Relaxed structures from a DFT study of NH3 adsorbed on hydroxylated tetragonal SrTiO3(001), SrO-ended, with 3.3 OH that bridge two Sr and 3.3 lattice OH per nm²

They can include metastable forms and reference structures, such as a clean host or a free molecule. Learned potentials proposed many of the starting structures, and made any amorphous part.

A slab (H19NO64Sr24Ti16), relaxed in r2SCAN+rVV10 with the first 52 atoms held:
124
Lattice="11.0046 0 0 0 11.0046 0 0 0 30" pbc="T T F"
H 7.202 3.811 5.001
H 1.052 4.454 5.002
H 1.699 9.312 5
H 6.559 9.95 5.001
O 7.132 3.881 5.954
O 1.125 4.382 5.954
O 1.627 9.383 5.953
O 6.628 9.88 5.954
H 8.071 2.937 6.75
H 2.567 8.441 6.75
H 5.689 10.823 6.749
H 0.185 5.322 6.752
O 5.189 0.32 7.47
O 8.568 2.433 7.471
O 10.689 5.822 7.472
O 3.065 7.939 7.47
Sr 2.659 0.046 7.571
O 10.838 0.168 7.592
O 2.918 2.586 7.591
Sr 0.096 2.71 7.569
Sr 5.461 2.849 7.569
Sr 2.797 5.41 7.571
Sr 8.16 5.549 7.572
O 5.336 5.67 7.591
O 8.421 8.091 7.593
Sr 5.598 8.211 7.57
Sr 10.963 8.352 7.569
Sr 8.299 10.91 7.571
O 6.912 4.096 9.231
O 1.341 4.164 9.23
O 1.41 9.598 9.231
O 6.843 9.667 9.232
Ti 10.989 0.018 9.427
O 6.875 1.38 9.446
Ti 2.769 2.735 9.428
O 9.629 4.127 9.438
Ti 5.487 5.519 9.428
O 1.373 6.882 9.445
Ti 8.273 8.237 9.431
O 4.128 9.629 9.438
Ti 5.491 0.014 9.511
O 1.373 1.379 9.488
Ti 8.268 2.739 9.513
O 4.128 4.127 9.488
Ti 10.993 5.516 9.513
O 6.875 6.882 9.488
Ti 2.765 8.243 9.513
O 9.63 9.63 9.49
O 4.135 1.363 9.721
O 9.615 1.387 9.721
O 4.112 6.889 9.72
O 9.636 6.866 9.723
Sr 2.702 0.04 11.434
Sr 0.051 2.716 11.438
Sr 5.466 2.804 11.434
O 2.596 2.904 11.434
O 8.111 2.905 11.432
O 0.145 5.345 11.431
O 5.652 5.338 11.422
Sr 2.786 5.454 11.43
Sr 8.199 5.537 11.425
Sr 5.552 8.216 11.428
Sr 10.972 8.304 11.441
O 2.605 8.423 11.434
O 8.097 8.422 11.425
O 0.153 10.846 11.441
O 5.647 10.856 11.433
Sr 8.297 10.953 11.432
O 4.114 6.894 13.136
O 9.629 6.859 13.13
O 4.14 1.364 13.167
O 9.614 1.382 13.157
Ti 5.501 0.009 13.339
Ti 8.275 2.749 13.345
O 6.865 6.876 13.333
Ti 11.004 0.01 13.445
O 1.376 1.378 13.377
O 6.879 1.378 13.424
Ti 2.77 2.748 13.435
O 4.123 4.13 13.365
O 9.631 4.126 13.437
Ti 5.486 5.53 13.424
Ti 10.999 5.536 13.353
O 1.382 6.872 13.39
Ti 2.757 8.243 13.361
Ti 8.279 8.231 13.428
O 4.127 9.635 13.445
O 9.628 9.623 13.401
O 6.91 4.093 13.619
O 1.338 4.163 13.634
O 6.844 9.668 13.618
O 1.407 9.594 13.654
Sr 2.695 0.073 15.278
O 10.84 0.174 15.283
O 2.925 2.605 15.276
Sr 0.094 2.709 15.29
Sr 5.468 2.851 15.282
Sr 2.794 5.4 15.297
Sr 8.159 5.535 15.277
O 5.343 5.671 15.264
O 8.337 8.046 15.252
Sr 5.609 8.208 15.282
Sr 8.303 10.944 15.254
O 5.232 0.306 15.421
O 8.564 2.448 15.402
O 10.696 5.858 15.39
O 3.06 7.91 15.388
Sr 10.929 8.426 15.443
H 8.067 2.943 16.127
H 0.174 5.346 16.111
H 2.616 8.458 16.112
H 5.75 10.801 16.104
O 7.122 3.886 16.924
O 1.106 4.382 16.916
O 1.79 9.471 16.934
O 6.751 9.837 16.976
H 8.588 9.05 17.559
N 9.574 8.901 17.807
H 7.183 3.819 17.878
H 1.048 4.439 17.87
H 1.816 9.357 17.885
H 6.467 10.076 17.862
H 9.592 8.099 18.429
H 9.886 9.694 18.357

A slab (H19NO64Sr24Ti16), relaxed in r2SCAN+rVV10 with the first 52 atoms held:
124
Lattice="11.0046 0 0 0 11.0046 0 0 0 30" pbc="T T F"
H 7.202 3.811 5.001
H 1.052 4.454 5.002
H 1.699 9.312 5
H 6.559 9.95 5.001
O 7.132 3.881 5.954
O 1.125 4.382 5.954
O 1.627 9.383 5.953
O 6.628 9.88 5.954
H 8.071 2.937 6.75
H 2.567 8.441 6.75
H 5.689 10.823 6.749
H 0.185 5.322 6.752
O 5.189 0.32 7.47
O 8.568 2.433 7.471
O 10.689 5.822 7.472
O 3.065 7.939 7.47
Sr 2.659 0.046 7.571
O 10.838 0.168 7.592
O 2.918 2.586 7.591
Sr 0.096 2.71 7.569
Sr 5.461 2.849 7.569
Sr 2.797 5.41 7.571
Sr 8.16 5.549 7.572
O 5.336 5.67 7.591
O 8.421 8.091 7.593
Sr 5.598 8.211 7.57
Sr 10.963 8.352 7.569
Sr 8.299 10.91 7.571
O 6.912 4.096 9.231
O 1.341 4.164 9.23
O 1.41 9.598 9.231
O 6.843 9.667 9.232
Ti 10.989 0.018 9.427
O 6.875 1.38 9.446
Ti 2.769 2.735 9.428
O 9.629 4.127 9.438
Ti 5.487 5.519 9.428
O 1.373 6.882 9.445
Ti 8.273 8.237 9.431
O 4.128 9.629 9.438
Ti 5.491 0.014 9.511
O 1.373 1.379 9.488
Ti 8.268 2.739 9.513
O 4.128 4.127 9.488
Ti 10.993 5.516 9.513
O 6.875 6.882 9.488
Ti 2.765 8.243 9.513
O 9.63 9.63 9.49
O 4.135 1.363 9.721
O 9.615 1.387 9.721
O 4.112 6.889 9.72
O 9.636 6.866 9.723
Sr 2.701 0.04 11.435
Sr 0.051 2.715 11.438
Sr 5.466 2.804 11.434
O 2.596 2.904 11.434
O 8.109 2.904 11.432
O 0.147 5.346 11.43
O 5.651 5.338 11.422
Sr 2.786 5.454 11.431
Sr 8.2 5.536 11.425
Sr 5.553 8.216 11.428
Sr 10.972 8.304 11.44
O 2.604 8.422 11.434
O 8.098 8.422 11.424
O 0.153 10.848 11.442
O 5.647 10.857 11.434
Sr 8.297 10.953 11.433
O 4.117 6.896 13.137
O 9.633 6.862 13.13
O 4.142 1.367 13.168
O 9.616 1.384 13.159
Ti 5.499 0.007 13.338
Ti 8.274 2.748 13.346
O 6.868 6.874 13.331
Ti -0.001 0.009 13.446
O 1.377 1.377 13.378
O 6.881 1.376 13.426
Ti 2.769 2.747 13.435
O 4.121 4.133 13.367
O 9.629 4.129 13.432
Ti 5.486 5.53 13.425
Ti 10.998 5.535 13.353
O 1.384 6.87 13.393
Ti 2.758 8.242 13.361
Ti 8.279 8.229 13.428
O 4.125 9.638 13.443
O 9.627 9.626 13.4
O 6.908 4.091 13.62
O 1.337 4.162 13.635
O 6.842 9.667 13.617
O 1.406 9.593 13.655
O 8.336 8.045 15.25
Sr 8.303 10.945 15.249
Sr 2.693 0.072 15.28
O 10.841 0.175 15.286
O 2.924 2.605 15.277
Sr 0.094 2.71 15.29
Sr 5.465 2.849 15.282
Sr 2.795 5.401 15.297
Sr 8.158 5.532 15.28
O 5.345 5.673 15.264
Sr 5.612 8.209 15.285
O 5.229 0.304 15.424
O 8.565 2.452 15.401
O 10.694 5.852 15.389
O 3.062 7.913 15.389
Sr 10.93 8.415 15.436
H 8.064 2.943 16.127
H 0.176 5.343 16.11
H 2.614 8.462 16.109
H 5.749 10.802 16.108
O 7.118 3.882 16.924
O 1.109 4.385 16.916
O 1.786 9.469 16.938
O 6.76 9.839 16.974
H 8.617 9.103 17.563
N 9.613 8.979 17.784
H 7.178 3.815 17.878
H 1.049 4.443 17.87
H 1.842 9.335 17.885
H 6.49 10.069 17.866
H 9.967 9.842 18.182
H 9.665 8.283 18.519

A slab (H19NO64Sr24Ti16), relaxed in r2SCAN+rVV10 with the first 52 atoms held:
124
Lattice="11.0046 0 0 0 11.0046 0 0 0 30" pbc="T T F"
H 7.202 3.811 5.001
H 1.052 4.454 5.002
H 1.699 9.312 5
H 6.559 9.95 5.001
O 7.132 3.881 5.954
O 1.125 4.382 5.954
O 1.627 9.383 5.953
O 6.628 9.88 5.954
H 8.071 2.937 6.75
H 2.567 8.441 6.75
H 5.689 10.823 6.749
H 0.185 5.322 6.752
O 5.189 0.32 7.47
O 8.568 2.433 7.471
O 10.689 5.822 7.472
O 3.065 7.939 7.47
Sr 2.659 0.046 7.571
O 10.838 0.168 7.592
O 2.918 2.586 7.591
Sr 0.096 2.71 7.569
Sr 5.461 2.849 7.569
Sr 2.797 5.41 7.571
Sr 8.16 5.549 7.572
O 5.336 5.67 7.591
O 8.421 8.091 7.593
Sr 5.598 8.211 7.57
Sr 10.963 8.352 7.569
Sr 8.299 10.91 7.571
O 6.912 4.096 9.231
O 1.341 4.164 9.23
O 1.41 9.598 9.231
O 6.843 9.667 9.232
Ti 10.989 0.018 9.427
O 6.875 1.38 9.446
Ti 2.769 2.735 9.428
O 9.629 4.127 9.438
Ti 5.487 5.519 9.428
O 1.373 6.882 9.445
Ti 8.273 8.237 9.431
O 4.128 9.629 9.438
Ti 5.491 0.014 9.511
O 1.373 1.379 9.488
Ti 8.268 2.739 9.513
O 4.128 4.127 9.488
Ti 10.993 5.516 9.513
O 6.875 6.882 9.488
Ti 2.765 8.243 9.513
O 9.63 9.63 9.49
O 4.135 1.363 9.721
O 9.615 1.387 9.721
O 4.112 6.889 9.72
O 9.636 6.866 9.723
Sr 2.7 0.039 11.435
Sr 0.05 2.716 11.43
Sr 5.464 2.802 11.433
O 2.6 2.908 11.434
O 8.093 2.905 11.434
O 0.153 5.352 11.43
O 5.661 5.351 11.442
Sr 2.788 5.452 11.439
Sr 8.203 5.537 11.441
Sr 5.555 8.21 11.43
Sr 10.972 8.309 11.425
O 2.606 8.406 11.432
O 8.086 8.41 11.424
O 0.167 10.857 11.423
O 5.648 10.857 11.433
Sr 8.29 10.954 11.43
O 9.617 1.392 13.138
O 9.648 6.877 13.131
O 4.141 1.366 13.166
O 4.125 6.897 13.159
Ti 5.493 0.003 13.339
Ti 2.754 8.232 13.345
O 9.631 9.643 13.331
Ti 10.979 0.016 13.425
O 1.374 1.38 13.369
O 6.875 1.377 13.436
Ti 2.758 2.736 13.435
Ti 8.265 2.743 13.36
O 4.125 4.13 13.378
O 9.634 4.125 13.404
Ti 5.495 5.506 13.448
Ti 10.975 5.509 13.352
O 1.38 6.877 13.421
O 6.885 6.879 13.401
Ti 8.279 8.231 13.429
O 4.125 9.632 13.432
O 1.341 4.164 13.633
O 1.41 9.598 13.622
O 6.84 9.665 13.617
O 6.912 4.096 13.654
Sr 5.561 8.204 15.246
Sr 2.658 0.04 15.281
O 10.832 0.157 15.265
O 2.901 2.582 15.276
Sr 0.099 2.703 15.295
Sr 5.432 2.813 15.281
Sr 2.788 5.405 15.293
O 5.327 5.667 15.29
O 8.462 8.171 15.25
Sr 10.975 8.355 15.288
Sr 8.293 10.893 15.29
O 5.206 0.28 15.42
O 8.59 2.44 15.39
Sr 8.115 5.573 15.42
O 10.674 5.822 15.387
O 3.049 7.938 15.401
H 8.039 2.892 16.107
H 0.168 5.326 16.109
H 2.561 8.444 16.125
H 5.703 10.756 16.105
O 7.035 3.723 16.941
O 1.113 4.384 16.916
O 1.631 9.397 16.923
O 6.65 9.749 16.974
H 7.282 7.816 17.593
N 7.384 6.807 17.743
H 6.467 6.383 17.848
H 7.192 3.639 17.883
H 1.044 4.455 17.869
H 1.698 9.333 17.876
H 6.412 10.019 17.864
H 7.864 6.678 18.627

A slab (H19NO64Sr24Ti16), relaxed in r2SCAN+rVV10 with the first 52 atoms held:
124
Lattice="11.0046 0 0 0 11.0046 0 0 0 30" pbc="T T F"
H 7.202 3.811 5.001
H 1.052 4.454 5.002
H 1.699 9.312 5
H 6.559 9.95 5.001
O 7.132 3.881 5.954
O 1.125 4.382 5.954
O 1.627 9.383 5.953
O 6.628 9.88 5.954
H 8.071 2.937 6.75
H 2.567 8.441 6.75
H 5.689 10.823 6.749
H 0.185 5.322 6.752
O 5.189 0.32 7.47
O 8.568 2.433 7.471
O 10.689 5.822 7.472
O 3.065 7.939 7.47
Sr 2.659 0.046 7.571
O 10.838 0.168 7.592
O 2.918 2.586 7.591
Sr 0.096 2.71 7.569
Sr 5.461 2.849 7.569
Sr 2.797 5.41 7.571
Sr 8.16 5.549 7.572
O 5.336 5.67 7.591
O 8.421 8.091 7.593
Sr 5.598 8.211 7.57
Sr 10.963 8.352 7.569
Sr 8.299 10.91 7.571
O 6.912 4.096 9.231
O 1.341 4.164 9.23
O 1.41 9.598 9.231
O 6.843 9.667 9.232
Ti 10.989 0.018 9.427
O 6.875 1.38 9.446
Ti 2.769 2.735 9.428
O 9.629 4.127 9.438
Ti 5.487 5.519 9.428
O 1.373 6.882 9.445
Ti 8.273 8.237 9.431
O 4.128 9.629 9.438
Ti 5.491 0.014 9.511
O 1.373 1.379 9.488
Ti 8.268 2.739 9.513
O 4.128 4.127 9.488
Ti 10.993 5.516 9.513
O 6.875 6.882 9.488
Ti 2.765 8.243 9.513
O 9.63 9.63 9.49
O 4.135 1.363 9.721
O 9.615 1.387 9.721
O 4.112 6.889 9.72
O 9.636 6.866 9.723
Sr 2.699 0.039 11.43
Sr 0.053 2.717 11.426
Sr 5.468 2.801 11.43
O 2.599 2.918 11.423
O 8.106 2.91 11.43
O 0.145 5.353 11.431
O 5.656 5.353 11.434
Sr 2.788 5.452 11.434
Sr 8.203 5.541 11.439
Sr 5.553 8.216 11.432
Sr 10.962 8.308 11.432
O 2.606 8.407 11.432
O 8.099 8.415 11.444
O 0.153 10.842 11.424
O 5.65 10.842 11.435
Sr 8.288 10.956 11.441
O 4.138 1.364 13.137
O 9.624 1.396 13.134
O 4.114 6.893 13.163
O 9.644 6.876 13.158
O 1.385 1.381 13.335
Ti 10.985 5.509 13.346
Ti 2.757 8.247 13.34
Ti 5.494 0.015 13.359
Ti 10.982 0.028 13.429
O 6.872 1.385 13.399
Ti 2.767 2.728 13.425
Ti 8.261 2.726 13.352
O 4.128 4.126 13.367
O 9.626 4.132 13.427
Ti 5.486 5.511 13.434
O 1.374 6.88 13.424
O 6.878 6.88 13.379
Ti 8.257 8.25 13.449
O 4.127 9.627 13.442
O 9.628 9.637 13.399
O 6.913 4.095 13.631
O 1.342 4.164 13.622
O 1.411 9.595 13.617
O 6.847 9.667 13.655
Sr 10.961 8.318 15.246
Sr 2.642 0.045 15.289
O 10.913 0.205 15.252
O 2.908 2.583 15.265
Sr 0.098 2.72 15.288
Sr 5.455 2.856 15.296
Sr 2.788 5.408 15.283
Sr 8.16 5.544 15.289
O 5.328 5.652 15.275
O 8.419 8.08 15.292
Sr 5.562 8.184 15.279
O 5.192 0.344 15.39
O 8.566 2.422 15.387
O 10.692 5.806 15.399
O 3.027 7.952 15.415
Sr 8.319 10.872 15.415
H 8.074 2.928 16.109
H 0.191 5.315 16.123
H 2.508 8.456 16.104
H 5.64 10.793 16.107
O 7.139 3.875 16.915
O 1.138 4.381 16.922
O 6.466 9.784 16.936
O 1.514 9.401 16.969
H 10.518 9.963 17.611
H 9.081 9.113 17.676
N 9.503 10.037 17.726
H 7.215 3.802 17.867
H 1.071 4.448 17.875
H 1.783 9.179 17.863
H 6.411 9.951 17.877
H 9.322 10.388 18.658

A slab (H19NO64Sr24Ti16), relaxed in r2SCAN+rVV10 with the first 52 atoms held:
124
Lattice="11.0046 0 0 0 11.0046 0 0 0 30" pbc="T T F"
H 7.202 3.811 5.001
H 1.052 4.454 5.002
H 1.699 9.312 5
H 6.559 9.95 5.001
O 7.132 3.881 5.954
O 1.125 4.382 5.954
O 1.627 9.383 5.953
O 6.628 9.88 5.954
H 8.071 2.937 6.75
H 2.567 8.441 6.75
H 5.689 10.823 6.749
H 0.185 5.322 6.752
O 5.189 0.32 7.47
O 8.568 2.433 7.471
O 10.689 5.822 7.472
O 3.065 7.939 7.47
Sr 2.659 0.046 7.571
O 10.838 0.168 7.592
O 2.918 2.586 7.591
Sr 0.096 2.71 7.569
Sr 5.461 2.849 7.569
Sr 2.797 5.41 7.571
Sr 8.16 5.549 7.572
O 5.336 5.67 7.591
O 8.421 8.091 7.593
Sr 5.598 8.211 7.57
Sr 10.963 8.352 7.569
Sr 8.299 10.91 7.571
O 6.912 4.096 9.231
O 1.341 4.164 9.23
O 1.41 9.598 9.231
O 6.843 9.667 9.232
Ti 10.989 0.018 9.427
O 6.875 1.38 9.446
Ti 2.769 2.735 9.428
O 9.629 4.127 9.438
Ti 5.487 5.519 9.428
O 1.373 6.882 9.445
Ti 8.273 8.237 9.431
O 4.128 9.629 9.438
Ti 5.491 0.014 9.511
O 1.373 1.379 9.488
Ti 8.268 2.739 9.513
O 4.128 4.127 9.488
Ti 10.993 5.516 9.513
O 6.875 6.882 9.488
Ti 2.765 8.243 9.513
O 9.63 9.63 9.49
O 4.135 1.363 9.721
O 9.615 1.387 9.721
O 4.112 6.889 9.72
O 9.636 6.866 9.723
Sr 2.701 0.035 11.441
Sr 0.052 2.707 11.431
Sr 5.468 2.805 11.423
O 2.586 2.908 11.423
O 8.107 2.901 11.432
O 0.147 5.355 11.433
O 5.67 5.354 11.422
Sr 2.787 5.452 11.43
Sr 8.2 5.54 11.436
Sr 5.55 8.22 11.428
Sr 10.966 8.305 11.434
O 2.59 8.407 11.434
O 8.103 8.411 11.435
O 0.162 10.854 11.442
O 5.657 10.857 11.431
Sr 8.288 10.954 11.439
O 4.149 1.378 13.131
O 4.116 6.893 13.136
O 9.628 1.394 13.157
O 9.645 6.867 13.168
Ti 8.252 2.728 13.345
O 4.132 4.141 13.331
Ti 10.991 5.502 13.34
Ti 5.465 0.003 13.353
Ti 10.995 0.004 13.445
O 1.385 1.378 13.402
O 6.884 1.377 13.429
Ti 2.775 2.729 13.428
O 9.632 4.129 13.43
Ti 5.474 5.522 13.424
O 1.375 6.88 13.439
O 6.878 6.883 13.367
Ti 2.758 8.245 13.361
Ti 8.258 8.239 13.436
O 4.138 9.626 13.398
O 9.63 9.631 13.378
O 6.917 4.098 13.62
O 1.341 4.163 13.617
O 6.847 9.669 13.635
O 1.415 9.599 13.654
O 10.834 0.166 15.285
Sr 0.059 2.701 15.25
O 2.962 2.672 15.251
Sr 5.473 2.849 15.277
Sr 2.795 5.395 15.284
Sr 8.156 5.54 15.282
O 5.335 5.661 15.264
O 8.404 8.083 15.277
Sr 5.602 8.21 15.295
Sr 10.934 8.313 15.278
Sr 8.295 10.911 15.294
Sr 2.587 0.075 15.439
O 5.157 0.317 15.39
O 8.556 2.44 15.402
O 10.707 5.779 15.423
O 3.094 7.943 15.388
H 8.062 2.941 16.125
H 0.206 5.256 16.106
H 2.546 8.39 16.111
H 5.663 10.832 16.111
O 7.123 3.887 16.924
O 1.54 9.218 16.934
O 6.621 9.894 16.916
O 1.166 4.248 16.973
H 1.973 2.403 17.551
N 2.118 1.418 17.802
H 7.195 3.825 17.877
H 0.939 4.519 17.866
H 1.663 9.181 17.883
H 6.564 9.95 17.871
H 1.309 1.1 18.324
H 2.9 1.397 18.448
